Relaxed structures from a DFT study of the Al vacancy at the threading edge (a-type) dislocation in AlN (P63mc)

They can include metastable forms and reference structures, such as a clean host or a free molecule. Learned potentials proposed many of the starting structures, and made any amorphous part.

The defect in the dipole's cell (Al339N340, charge +3), relaxed in r2SCAN:
679
Lattice="26.4386 0 -0.0002 1.6211 26.9622 -0.0001 0 0 9.9566" pbc="T T T"
Al 22.284 16.187 0
Al 25.139 16.219 0.001
N 23.718 18.37 0.069
N 11.776 8.789 1.849
N 9.009 9.065 1.827
N 18.877 0.219 1.897
N 22.144 0.159 1.897
N 25.42 0.209 1.897
N 2.31 0.368 1.896
N 15.569 0.386 1.895
N 5.648 0.55 1.896
N 8.954 0.646 1.897
N 12.25 0.57 1.896
N 20.539 2.833 1.891
N 23.774 2.821 1.891
N 0.597 2.894 1.894
N 17.289 2.929 1.893
N 3.913 3.055 1.897
N 13.99 3.1 1.896
N 7.277 3.271 1.901
N 10.635 3.301 1.9
N 18.987 5.539 1.889
N 22.171 5.479 1.887
N 25.36 5.498 1.889
N 2.143 5.604 1.895
N 15.778 5.673 1.894
N 5.433 5.814 1.905
N 12.492 5.889 1.904
N 9.021 6.266 1.924
N 20.661 8.198 1.88
N 23.731 8.164 1.88
N 26.795 8.236 1.88
N 17.619 8.324 1.88
N 3.367 8.414 1.879
N 14.636 8.514 1.875
N 6.253 8.704 1.857
N 22.215 10.871 1.874
N 25.207 10.892 1.874
N 19.243 10.997 1.875
N 1.722 11.066 1.875
N 16.308 11.201 1.875
N 4.623 11.336 1.872
N 13.403 11.425 1.867
N 7.51 11.613 1.858
N 10.503 11.644 1.855
N 23.708 13.541 1.872
N 20.776 13.647 1.87
N 26.631 13.701 1.871
N 17.875 13.896 1.879
N 3.081 13.995 1.878
N 14.951 14.097 1.872
N 6.008 14.226 1.868
N 9.007 14.32 1.864
N 12.011 14.273 1.865
N 22.294 16.229 1.854
N 25.118 16.271 1.859
N 19.458 16.581 1.888
N 1.518 16.652 1.888
N 16.514 16.776 1.876
N 4.474 16.865 1.875
N 13.543 16.926 1.872
N 7.484 16.98 1.871
N 10.522 16.999 1.87
N 21.272 19.229 1.866
N 26.178 19.27 1.864
N 18.214 19.435 1.868
N 2.806 19.489 1.868
N 5.878 19.612 1.876
N 15.17 19.566 1.877
N 8.982 19.67 1.876
N 12.088 19.653 1.876
N 23.748 21.655 1.923
N 20.29 21.929 1.908
N 27.218 21.961 1.906
N 16.983 22.137 1.893
N 4.1 22.166 1.892
N 7.343 22.282 1.887
N 10.554 22.315 1.885
N 13.757 22.265 1.887
N 22.105 24.457 1.906
N 25.409 24.461 1.906
N 18.77 24.642 1.899
N 2.325 24.651 1.898
N 5.654 24.832 1.893
N 15.462 24.829 1.893
N 8.937 24.939 1.891
N 12.194 24.939 1.892
Al 18.898 2.031 2.471
Al 22.152 1.972 2.471
Al 25.413 2.019 2.472
Al 2.28 2.165 2.474
Al 15.61 2.188 2.472
Al 5.62 2.348 2.475
Al 12.286 2.376 2.473
Al 8.962 2.458 2.475
Al 20.566 4.632 2.473
Al 23.767 4.618 2.473
Al 0.549 4.689 2.475
Al 17.357 4.727 2.473
Al 3.814 4.84 2.481
Al 14.102 4.89 2.477
Al 7.14 5.039 2.513
Al 10.744 5.093 2.492
Al 19.101 7.333 2.476
Al 22.186 7.269 2.475
Al 25.284 7.288 2.477
Al 1.923 7.393 2.479
Al 16.055 7.465 2.476
Al 4.933 7.58 2.48
Al 13.078 7.651 2.472
Al 7.783 7.879 2.472
Al 10.279 7.926 2.47
Al 23.717 9.943 2.478
Al 20.693 9.981 2.478
Al 26.735 10.02 2.479
Al 17.71 10.119 2.475
Al 3.26 10.21 2.477
Al 14.775 10.318 2.472
Al 6.162 10.494 2.472
Al 11.88 10.568 2.47
Al 9.017 10.771 2.475
Al 22.212 12.631 2.483
Al 25.213 12.652 2.483
Al 1.727 12.848 2.478
Al 19.249 12.776 2.478
Al 16.34 13.004 2.472
Al 4.624 13.13 2.473
Al 13.425 13.217 2.47
Al 7.533 13.371 2.474
Al 10.5 13.4 2.472
Al 23.716 15.257 2.511
Al 20.754 15.39 2.493
Al 26.671 15.446 2.492
Al 17.897 15.694 2.477
Al 3.087 15.788 2.478
Al 14.974 15.892 2.471
Al 6.018 16.004 2.473
Al 9.011 16.094 2.471
Al 12.013 16.05 2.47
Al 22.224 17.88 2.522
Al 25.212 17.93 2.517
Al 19.576 18.382 2.466
Al 1.429 18.452 2.468
Al 16.628 18.572 2.467
Al 4.395 18.652 2.469
Al 13.599 18.713 2.467
Al 7.451 18.764 2.468
Al 10.531 18.783 2.468
Al 21.88 20.977 2.477
Al 25.621 21.02 2.474
Al 18.543 21.209 2.467
Al 2.525 21.262 2.468
Al 5.763 21.396 2.467
Al 12.139 21.44 2.467
Al 15.322 21.353 2.467
Al 8.959 21.456 2.467
Al 23.754 23.576 2.454
Al 20.386 23.744 2.467
Al 27.136 23.771 2.468
Al 17.065 23.933 2.469
Al 4.036 23.958 2.469
Al 7.32 24.073 2.469
Al 10.564 24.108 2.469
Al 13.801 24.059 2.469
Al 22.123 26.296 2.47
Al 25.405 26.299 2.47
Al 2.297 26.456 2.471
Al 18.809 26.451 2.47
Al 5.633 26.629 2.47
Al 15.495 26.631 2.47
Al 8.938 26.739 2.47
Al 12.209 26.741 2.47
N 7.765 7.811 4.339
N 10.294 7.851 4.334
N 9.02 10.738 4.332
N 10.494 13.378 4.348
N 22.318 17.968 4.318
N 25.088 18.036 4.314
N 19.568 18.344 4.349
N 22.153 1.992 4.382
N 25.418 2.046 4.382
N 18.895 2.054 4.382
N 2.287 2.2 4.384
N 15.606 2.215 4.384
N 5.633 2.389 4.39
N 12.278 2.408 4.389
N 8.961 2.489 4.391
N 20.567 4.648 4.376
N 23.768 4.636 4.377
N 0.551 4.712 4.379
N 17.358 4.744 4.378
N 3.823 4.872 4.386
N 14.101 4.915 4.385
N 7.201 5.105 4.397
N 10.722 5.133 4.394
N 19.104 7.335 4.368
N 22.187 7.277 4.369
N 25.283 7.297 4.369
N 1.92 7.394 4.368
N 16.062 7.457 4.365
N 4.926 7.564 4.362
N 13.09 7.625 4.356
N 23.719 9.95 4.366
N 20.692 9.981 4.365
N 26.74 10.018 4.365
N 17.705 10.105 4.364
N 3.271 10.194 4.365
N 14.768 10.293 4.362
N 6.171 10.465 4.356
N 11.875 10.538 4.35
N 22.213 12.642 4.365
N 25.22 12.664 4.365
N 1.738 12.84 4.364
N 19.244 12.768 4.364
N 16.329 12.979 4.363
N 4.64 13.106 4.362
N 13.413 13.192 4.358
N 7.544 13.348 4.35
N 23.719 15.296 4.372
N 20.767 15.406 4.365
N 26.658 15.469 4.366
N 17.891 15.668 4.365
N 3.095 15.765 4.365
N 14.966 15.871 4.362
N 6.026 15.987 4.359
N 12.006 16.035 4.357
N 9.011 16.081 4.356
N 1.424 18.422 4.354
N 4.395 18.64 4.366
N 16.626 18.555 4.366
N 13.598 18.705 4.366
N 7.45 18.761 4.365
N 10.53 18.78 4.365
N 21.949 20.885 4.43
N 25.583 20.967 4.422
N 18.574 21.194 4.394
N 2.502 21.256 4.391
N 5.752 21.406 4.379
N 12.143 21.449 4.375
N 15.336 21.357 4.38
N 8.957 21.467 4.374
N 23.76 23.608 4.382
N 20.398 23.754 4.387
N 27.131 23.792 4.386
N 17.072 23.949 4.384
N 4.032 23.981 4.383
N 7.319 24.096 4.38
N 10.565 24.128 4.378
N 13.803 24.078 4.38
N 22.12 26.318 4.387
N 25.411 26.326 4.387
N 2.302 26.487 4.385
N 18.808 26.475 4.385
N 5.638 26.662 4.384
N 15.492 26.658 4.384
N 8.94 26.768 4.384
N 12.208 26.767 4.384
Al 5.421 5.815 4.945
Al 12.515 5.882 4.938
Al 9.013 6.269 4.867
Al 22.145 0.195 4.962
Al 18.87 0.255 4.96
Al 25.429 0.251 4.961
Al 2.318 0.405 4.96
Al 15.563 0.416 4.959
Al 5.653 0.578 4.959
Al 12.247 0.592 4.958
Al 8.955 0.664 4.958
Al 23.775 2.845 4.96
Al 0.599 2.922 4.959
Al 20.538 2.856 4.959
Al 17.289 2.951 4.958
Al 3.914 3.081 4.958
Al 13.992 3.119 4.956
Al 7.283 3.295 4.954
Al 10.636 3.317 4.952
Al 18.993 5.547 4.957
Al 22.171 5.489 4.958
Al 25.356 5.51 4.958
Al 2.133 5.615 4.957
Al 15.793 5.676 4.953
Al 20.661 8.192 4.962
Al 23.729 8.161 4.963
Al 26.792 8.23 4.963
Al 17.623 8.312 4.96
Al 3.362 8.403 4.964
Al 14.645 8.498 4.96
Al 6.255 8.69 4.959
Al 11.777 8.771 4.955
Al 9.016 9.026 4.959
Al 22.211 10.859 4.969
Al 25.213 10.88 4.969
Al 1.736 11.046 4.966
Al 19.231 10.976 4.965
Al 16.297 11.175 4.96
Al 4.64 11.313 4.962
Al 13.396 11.404 4.959
Al 7.526 11.592 4.961
Al 10.498 11.625 4.96
Al 23.711 13.526 4.982
Al 20.756 13.623 4.976
Al 26.654 13.68 4.976
Al 17.848 13.861 4.964
Al 3.114 13.963 4.965
Al 14.932 14.072 4.961
Al 6.032 14.206 4.962
Al 9.013 14.309 4.959
Al 12 14.256 4.959
Al 22.267 16.224 5.004
Al 25.144 16.273 5
Al 19.406 16.541 4.97
Al 1.572 16.619 4.971
Al 4.502 16.847 4.966
Al 16.489 16.752 4.965
Al 13.53 16.913 4.962
Al 7.495 16.974 4.961
Al 10.521 16.994 4.96
Al 23.678 18.896 5.032
Al 21.08 19.199 4.997
Al 26.334 19.262 4.996
Al 18.176 19.413 4.977
Al 2.837 19.477 4.976
Al 5.89 19.615 4.965
Al 15.157 19.563 4.965
Al 8.985 19.675 4.961
Al 12.084 19.655 4.961
Al 23.78 21.837 5.024
Al 20.264 21.982 4.99
Al 27.251 22.021 4.985
Al 4.111 22.195 4.967
Al 16.976 22.16 4.968
Al 7.348 22.302 4.962
Al 10.555 22.331 4.96
Al 13.754 22.281 4.962
Al 22.099 24.513 4.966
Al 25.424 24.525 4.966
Al 2.339 24.696 4.964
Al 18.76 24.68 4.964
Al 5.662 24.864 4.962
Al 15.456 24.856 4.961
Al 8.94 24.961 4.959
Al 12.192 24.959 4.959
N 6.254 8.703 6.835
N 11.776 8.789 6.827
N 9.01 9.064 6.806
N 13.403 11.424 6.845
N 7.511 11.611 6.836
N 10.503 11.643 6.833
N 6.012 14.223 6.847
N 9.008 14.319 6.843
N 12.01 14.272 6.844
N 13.537 16.925 6.85
N 7.489 16.98 6.849
N 10.522 16.999 6.848
N 23.691 19.024 6.788
N 18.874 0.226 6.875
N 22.144 0.167 6.875
N 25.423 0.218 6.876
N 2.311 0.371 6.874
N 15.568 0.387 6.873
N 5.648 0.55 6.874
N 8.954 0.647 6.876
N 12.251 0.57 6.874
N 20.538 2.837 6.87
N 23.774 2.824 6.87
N 0.599 2.898 6.872
N 17.288 2.931 6.871
N 3.913 3.056 6.875
N 13.99 3.1 6.874
N 7.277 3.271 6.879
N 10.635 3.301 6.878
N 18.987 5.541 6.867
N 22.171 5.481 6.865
N 25.361 5.501 6.867
N 2.143 5.606 6.873
N 15.778 5.673 6.873
N 5.433 5.814 6.883
N 12.492 5.889 6.882
N 9.021 6.265 6.903
N 20.662 8.201 6.858
N 23.731 8.169 6.859
N 26.794 8.239 6.859
N 17.619 8.325 6.858
N 3.367 8.415 6.857
N 14.635 8.513 6.853
N 22.216 10.882 6.854
N 25.206 10.902 6.853
N 19.243 11 6.854
N 1.723 11.07 6.854
N 16.306 11.199 6.854
N 4.625 11.333 6.85
N 23.708 13.568 6.852
N 20.773 13.661 6.855
N 26.634 13.715 6.855
N 17.866 13.889 6.857
N 3.09 13.988 6.856
N 14.947 14.094 6.85
N 22.272 16.29 6.863
N 25.14 16.333 6.859
N 1.556 16.641 6.86
N 19.419 16.568 6.86
N 16.499 16.771 6.855
N 4.488 16.861 6.853
N 21.06 19.215 6.87
N 26.356 19.266 6.871
N 18.167 19.42 6.866
N 2.843 19.478 6.864
N 5.89 19.611 6.857
N 15.154 19.566 6.858
N 8.985 19.67 6.855
N 12.083 19.654 6.856
N 23.77 21.799 6.913
N 20.29 21.94 6.881
N 27.228 21.978 6.881
N 16.982 22.137 6.871
N 4.103 22.167 6.87
N 7.344 22.283 6.865
N 10.554 22.316 6.864
N 13.757 22.266 6.866
N 22.104 24.481 6.885
N 25.415 24.489 6.885
N 18.771 24.645 6.876
N 2.327 24.657 6.876
N 5.654 24.833 6.871
N 15.463 24.83 6.872
N 8.937 24.94 6.87
N 12.194 24.94 6.87
Al 10.279 7.926 7.449
Al 11.88 10.567 7.448
Al 13.423 13.215 7.448
Al 14.966 15.888 7.449
Al 12.01 16.049 7.449
Al 9.012 16.093 7.449
Al 22.352 18.048 7.424
Al 25.064 18.096 7.422
Al 13.591 18.712 7.448
Al 7.457 18.763 7.449
Al 10.53 18.783 7.447
Al 21.908 20.919 7.417
Al 25.614 20.99 7.43
Al 18.549 21.196 7.441
Al 2.523 21.253 7.444
Al 5.763 21.395 7.446
Al 12.139 21.441 7.445
Al 15.322 21.352 7.445
Al 8.96 21.457 7.446
Al 20.392 23.746 7.45
Al 17.068 23.931 7.448
Al 4.035 23.958 7.449
Al 7.32 24.074 7.448
Al 10.564 24.109 7.447
Al 13.801 24.059 7.447
Al 18.809 26.453 7.449
Al 5.633 26.629 7.449
Al 15.496 26.631 7.448
Al 8.938 26.739 7.449
Al 12.209 26.741 7.448
Al 18.897 2.035 7.45
Al 22.152 1.977 7.45
Al 25.415 2.024 7.451
Al 2.28 2.167 7.452
Al 15.61 2.189 7.45
Al 5.62 2.348 7.454
Al 12.286 2.376 7.451
Al 8.962 2.458 7.453
Al 20.566 4.634 7.451
Al 23.767 4.62 7.451
Al 0.549 4.691 7.454
Al 17.357 4.729 7.452
Al 3.814 4.84 7.459
Al 14.102 4.89 7.455
Al 7.14 5.039 7.491
Al 10.744 5.093 7.471
Al 19.101 7.335 7.454
Al 22.186 7.272 7.454
Al 25.284 7.291 7.455
Al 1.923 7.395 7.457
Al 16.055 7.466 7.454
Al 4.933 7.58 7.458
Al 13.078 7.65 7.451
Al 7.783 7.878 7.451
Al 23.717 9.95 7.456
Al 20.695 9.986 7.455
Al 26.733 10.025 7.456
Al 17.711 10.12 7.454
Al 3.26 10.212 7.455
Al 14.774 10.317 7.451
Al 6.163 10.492 7.451
Al 9.018 10.77 7.453
Al 22.214 12.648 7.458
Al 25.211 12.67 7.458
Al 19.25 12.783 7.455
Al 1.726 12.854 7.454
Al 16.337 12.999 7.451
Al 4.628 13.126 7.452
Al 7.535 13.37 7.452
Al 10.5 13.399 7.45
Al 23.717 15.311 7.46
Al 20.759 15.425 7.457
Al 26.663 15.483 7.454
Al 17.885 15.686 7.455
Al 3.098 15.781 7.455
Al 6.025 16.001 7.451
Al 1.451 18.43 7.469
Al 19.544 18.358 7.473
Al 4.412 18.646 7.453
Al 16.607 18.565 7.453
Al 23.759 23.618 7.47
Al 27.135 23.777 7.451
Al 22.12 26.308 7.451
Al 25.41 26.312 7.452
Al 2.299 26.459 7.45
N 19.104 7.334 9.346
N 22.187 7.277 9.347
N 25.283 7.296 9.347
N 1.92 7.393 9.346
N 16.062 7.457 9.344
N 4.925 7.563 9.34
N 13.091 7.626 9.335
N 7.764 7.811 9.318
N 10.295 7.852 9.312
N 23.719 9.947 9.343
N 20.691 9.979 9.342
N 26.742 10.016 9.343
N 17.706 10.106 9.342
N 3.272 10.194 9.343
N 14.769 10.294 9.341
N 6.171 10.466 9.335
N 11.875 10.538 9.329
N 9.02 10.738 9.31
N 22.211 12.636 9.341
N 25.223 12.656 9.341
N 1.741 12.839 9.342
N 19.244 12.77 9.341
N 16.332 12.982 9.343
N 4.639 13.108 9.341
N 13.414 13.193 9.337
N 7.544 13.349 9.329
N 10.494 13.378 9.327
N 23.722 15.27 9.334
N 20.774 15.414 9.338
N 26.66 15.468 9.338
N 17.908 15.677 9.35
N 3.085 15.771 9.349
N 14.974 15.873 9.343
N 6.021 15.989 9.339
N 12.009 16.036 9.337
N 9.01 16.082 9.336
N 13.61 18.705 9.347
N 7.441 18.76 9.346
N 10.531 18.78 9.345
N 22.153 1.991 9.361
N 25.418 2.044 9.362
N 18.896 2.052 9.361
N 2.287 2.199 9.363
N 15.605 2.216 9.362
N 5.633 2.389 9.368
N 12.278 2.408 9.367
N 8.961 2.489 9.369
N 20.567 4.647 9.355
N 23.768 4.635 9.355
N 0.551 4.711 9.358
N 17.358 4.744 9.357
N 3.823 4.871 9.365
N 14.101 4.915 9.363
N 7.201 5.105 9.376
N 10.722 5.133 9.372
N 22.548 17.989 9.364
N 24.898 18.024 9.363
N 1.324 18.42 9.368
N 19.694 18.35 9.371
N 4.365 18.639 9.351
N 16.665 18.554 9.353
N 21.893 20.959 9.361
N 25.607 21.003 9.368
N 18.576 21.2 9.365
N 2.496 21.258 9.365
N 5.749 21.404 9.357
N 12.144 21.448 9.353
N 15.339 21.356 9.358
N 8.956 21.466 9.353
N 23.756 23.582 9.4
N 20.39 23.765 9.37
N 27.133 23.794 9.37
N 17.072 23.948 9.363
N 4.031 23.979 9.363
N 7.318 24.095 9.359
N 10.565 24.127 9.357
N 13.803 24.076 9.359
N 22.122 26.314 9.37
N 25.409 26.319 9.37
N 2.302 26.487 9.364
N 18.806 26.477 9.364
N 5.638 26.661 9.363
N 15.492 26.657 9.363
N 8.94 26.767 9.362
N 12.208 26.767 9.362
Al 9.013 6.269 9.845
Al 22.144 0.191 9.94
Al 25.427 0.246 9.939
Al 18.87 0.252 9.938
Al 2.317 0.404 9.939
Al 15.562 0.416 9.937
Al 5.653 0.577 9.937
Al 12.247 0.592 9.936
Al 8.955 0.663 9.936
Al 23.775 2.844 9.938
Al 0.599 2.921 9.938
Al 20.538 2.854 9.938
Al 17.289 2.951 9.936
Al 3.914 3.08 9.937
Al 13.992 3.119 9.934
Al 7.283 3.295 9.932
Al 10.636 3.317 9.93
Al 18.993 5.546 9.935
Al 22.171 5.488 9.937
Al 25.356 5.509 9.937
Al 2.133 5.614 9.935
Al 15.793 5.676 9.931
Al 5.421 5.815 9.923
Al 12.515 5.882 9.916
Al 20.66 8.191 9.939
Al 23.729 8.159 9.941
Al 26.793 8.228 9.941
Al 17.623 8.312 9.938
Al 3.362 8.402 9.942
Al 14.646 8.498 9.938
Al 6.255 8.69 9.937
Al 11.778 8.771 9.933
Al 9.016 9.026 9.936
Al 22.21 10.854 9.945
Al 25.214 10.874 9.946
Al 1.737 11.044 9.943
Al 19.232 10.976 9.942
Al 16.298 11.177 9.939
Al 4.639 11.314 9.94
Al 13.396 11.405 9.937
Al 7.526 11.592 9.94
Al 10.499 11.625 9.939
Al 20.758 13.622 9.945
Al 26.656 13.672 9.944
Al 17.852 13.866 9.942
Al 3.112 13.966 9.943
Al 14.934 14.073 9.939
Al 6.031 14.207 9.941
Al 9.013 14.309 9.938
Al 12.001 14.257 9.938
Al 4.494 16.847 9.945
Al 16.501 16.753 9.944
Al 13.534 16.913 9.941
Al 7.493 16.974 9.94
Al 10.522 16.994 9.939
Al 21.269 19.253 9.942
Al 26.183 19.291 9.943
Al 18.241 19.415 9.935
Al 2.785 19.475 9.937
Al 5.874 19.613 9.942
Al 15.178 19.562 9.942
Al 8.982 19.674 9.939
Al 12.089 19.655 9.94
Al 23.749 21.717 9.928
Al 20.282 21.974 9.93
Al 27.229 22.008 9.936
Al 4.104 22.189 9.941
Al 16.982 22.155 9.94
Al 7.346 22.3 9.939
Al 10.555 22.33 9.938
Al 13.757 22.279 9.939
Al 22.1 24.499 9.942
Al 25.416 24.506 9.942
Al 2.336 24.693 9.941
Al 18.76 24.679 9.94
Al 5.66 24.862 9.939
Al 15.457 24.854 9.938
Al 8.94 24.96 9.938
Al 12.192 24.958 9.937
Al 23.711 13.508 9.953
Al 1.554 16.622 9.951
Al 19.431 16.55 9.951
